Relaxed point defects in Y2CdSe4 (Pnma)

Each is one defect in a periodic cell, named by the atoms that it adds and removes. Nearby atoms may have rearranged, and its site needn't be the most stable one. Unless it was free, the lattice is the bulk crystal's, which may come from another functional.

One Se vacancy (Cd12Se47Y24), relaxed in r2SCAN+rVV10:
83
Lattice="0 8.1954 -6.8254 14.0865 8.1954 -13.6508 0 8.1954 -27.3015" pbc="T T T"
Cd 12.743 22.476 -43.74
Se 11.701 20.412 -42.453
Se 13.132 18.383 -39.147
Se 9.488 20.497 -39.118
Y 10.824 18.417 -37.57
Y 7.021 16.412 -37.508
Se 8.321 18.473 -36.118
Se 8.134 14.338 -35.876
Se 4.587 16.413 -35.925
Se 11.661 16.384 -35.701
Cd 5.721 14.32 -34.735
Y 10.382 14.328 -34.136
Cd 8.412 18.44 -33.552
Se 12.841 14.381 -32.689
Se 13.01 18.433 -32.492
Se 9.48 16.365 -32.283
Se 5.72 14.384 -32.167
Y 7.078 12.323 -30.765
Y 3.282 14.355 -30.694
Y 7.063 16.404 -30.733
Y 10.805 18.434 -30.726
Cd 12.743 14.349 -30.125
Se 4.633 12.339 -29.192
Se 8.136 14.358 -29.051
Se 1.092 14.268 -28.957
Se 11.638 12.281 -28.875
Se 11.661 16.42 -28.844
Se 1.297 10.201 -28.671
Cd 5.72 14.421 -27.903
Y 3.798 10.409 -27.357
Y 10.371 14.342 -27.287
Y 14.085 16.388 -27.288
Y 0.046 12.246 -27.146
Se 12.854 14.294 -25.875
Se 5.97 10.246 -25.58
Se 2.433 12.137 -25.625
Se 9.479 12.312 -25.443
Se 9.467 16.369 -25.432
Se 5.778 14.335 -25.345
Cd 1.851 9.29 -24.714
Y 7.055 12.302 -23.883
Y 3.282 14.27 -23.945
Cd 12.78 14.327 -23.307
Se 8.331 10.248 -22.456
Se 4.605 8.246 -22.383
Se 4.639 12.278 -22.331
Se 8.114 14.368 -22.21
Se 1.276 10.221 -22.076
Se 11.669 12.275 -22.034
Y 0.027 12.241 -20.58
Y 0.043 8.218 -20.544
Y 3.661 10.258 -20.521
Y 14.082 12.302 -20.466
Y 10.324 14.317 -20.462
Cd 8.374 10.221 -19.888
Se 12.808 14.342 -19.013
Se 2.436 8.158 -18.942
Se 2.404 12.32 -18.931
Se 5.937 10.249 -18.774
Se 13.018 10.252 -18.765
Se 9.453 12.309 -18.621
Cd 1.342 10.222 -17.674
Y 7.009 8.212 -17.074
Y 10.761 10.271 -17.058
Y 7.011 12.297 -17.086
Se 8.286 10.259 -15.629
Se 4.579 8.208 -15.531
Se 1.09 6.178 -15.335
Se 11.608 8.189 -15.231
Se 1.252 10.256 -15.098
Cd 5.676 6.167 -14.242
Y 13.916 8.239 -13.666
Y 3.728 10.237 -13.675
Cd 8.382 10.225 -13.063
Se 2.422 8.209 -12.071
Se 5.948 10.263 -11.914
Se 9.444 8.16 -11.789
Se 5.752 6.179 -11.67
Y 3.282 6.157 -10.242
Se 4.595 4.081 -8.696
Se 1.095 6.208 -8.428
Se 2.426 4.148 -5.259
Cd 1.353 2.082 -3.951
